Relaxed structures: P-4m2 HgCdTe2(001) [zincblende (100)] on P3121 Te(10-10)

8 cells of HgCdTe2(001) on 6 of Te(10-10), with [100] along [1-210]; the film is strained by −3.1% and −3.2% in the plane and +4.4% along its normal. The learned potential PET-MAD placed the film on the substrate, for up to three pairs of terminations. DFT then relaxed up to 6 Å on each side of the interface, with the rest of the substrate held and the rest of the film rigid, and the same atoms of each slab alone.

The strained slab of P-4m2 HgCdTe2(001) [zincblende (100)] alone (32 Cd, 32 Hg and 64 Te atoms), relaxed in r2SCAN+rVV10:
128
Lattice="8.9331 0 0 0 17.851 0 0 0 38.4" pbc="T T F"
Hg 2.502 0.062 7.038
Hg 6.968 4.525 7.038
Hg 2.501 8.987 7.039
Hg 6.968 13.45 7.039
Te 6.97 1.901 7.179
Te 2.502 2.686 7.183
Te 2.501 6.363 7.18
Te 6.967 7.148 7.183
Te 6.969 10.826 7.18
Te 2.502 11.611 7.183
Te 2.502 15.289 7.18
Te 6.968 16.074 7.183
Cd 0.268 2.291 8.932
Cd 4.737 2.29 8.931
Cd 0.268 6.753 8.931
Cd 4.733 6.752 8.932
Cd 0.268 11.216 8.932
Cd 4.736 11.215 8.931
Cd 0.269 15.679 8.931
Cd 4.734 15.678 8.932
Te 0.287 0.059 10.649
Te 4.718 0.059 10.649
Te 0.251 4.523 10.649
Te 4.753 4.521 10.649
Te 0.286 8.985 10.649
Te 4.718 8.985 10.649
Te 0.251 13.448 10.649
Te 4.753 13.447 10.649
Hg 2.502 0.065 12.353
Hg 6.969 0.065 12.353
Hg 2.502 4.527 12.353
Hg 6.969 4.527 12.353
Hg 2.502 8.99 12.353
Hg 6.969 8.99 12.353
Hg 2.502 13.453 12.353
Hg 6.969 13.453 12.353
Te 2.502 2.296 14.071
Te 6.969 2.296 14.071
Te 2.502 6.759 14.071
Te 6.969 6.759 14.071
Te 2.502 11.222 14.071
Te 6.969 11.222 14.071
Te 2.502 15.684 14.071
Te 6.969 15.684 14.071
Cd 0.269 2.296 15.775
Cd 4.736 2.296 15.775
Cd 0.269 6.759 15.775
Cd 4.736 6.759 15.775
Cd 0.269 11.222 15.775
Cd 4.736 11.222 15.775
Cd 0.269 15.684 15.775
Cd 4.736 15.684 15.775
Te 0.269 0.065 17.479
Te 4.736 0.065 17.479
Te 0.269 4.527 17.479
Te 4.736 4.527 17.479
Te 0.269 8.99 17.479
Te 4.736 8.99 17.479
Te 0.269 13.453 17.479
Te 4.736 13.453 17.479
Hg 2.502 0.065 19.198
Hg 6.969 0.065 19.198
Hg 2.502 4.527 19.198
Hg 6.969 4.527 19.198
Hg 2.502 8.99 19.198
Hg 6.969 8.99 19.198
Hg 2.502 13.453 19.198
Hg 6.969 13.453 19.198
Te 2.502 2.296 20.917
Te 6.969 2.296 20.917
Te 2.502 6.759 20.917
Te 6.969 6.759 20.917
Te 2.502 11.222 20.917
Te 6.969 11.222 20.917
Te 2.502 15.684 20.917
Te 6.969 15.684 20.917
Cd 0.269 2.296 22.621
Cd 4.736 2.296 22.621
Cd 0.269 6.759 22.621
Cd 4.736 6.759 22.621
Cd 0.269 11.222 22.621
Cd 4.736 11.222 22.621
Cd 0.269 15.684 22.621
Cd 4.736 15.684 22.621
Te 0.269 0.065 24.325
Te 4.736 0.065 24.325
Te 0.269 4.527 24.325
Te 4.736 4.527 24.325
Te 0.269 8.99 24.325
Te 4.736 8.99 24.325
Te 0.269 13.453 24.325
Te 4.736 13.453 24.325
Hg 2.502 0.065 26.044
Hg 6.969 0.065 26.044
Hg 2.502 4.527 26.044
Hg 6.969 4.527 26.044
Hg 2.502 8.99 26.044
Hg 6.969 8.99 26.044
Hg 2.502 13.453 26.044
Hg 6.969 13.453 26.044
Te 2.504 2.308 27.762
Te 6.971 2.284 27.761
Te 2.504 6.747 27.761
Te 6.97 6.771 27.762
Te 2.504 11.234 27.762
Te 6.971 11.21 27.761
Te 2.504 15.673 27.761
Te 6.97 15.696 27.762
Cd 0.271 2.303 29.468
Cd 4.738 2.304 29.466
Cd 0.271 6.767 29.466
Cd 4.737 6.766 29.468
Cd 0.271 11.229 29.468
Cd 4.738 11.23 29.466
Cd 0.271 15.693 29.466
Cd 4.737 15.691 29.468
Te 0.663 0.07 31.229
Te 4.336 0.071 31.226
Te 5.129 4.532 31.229
Te 8.803 4.533 31.226
Te 0.663 8.995 31.229
Te 4.336 8.996 31.226
Te 5.129 13.458 31.229
Te 8.803 13.459 31.226
Hg 6.967 0.065 31.362
Hg 2.5 4.527 31.362
Hg 6.967 8.99 31.362
Hg 2.5 13.453 31.362
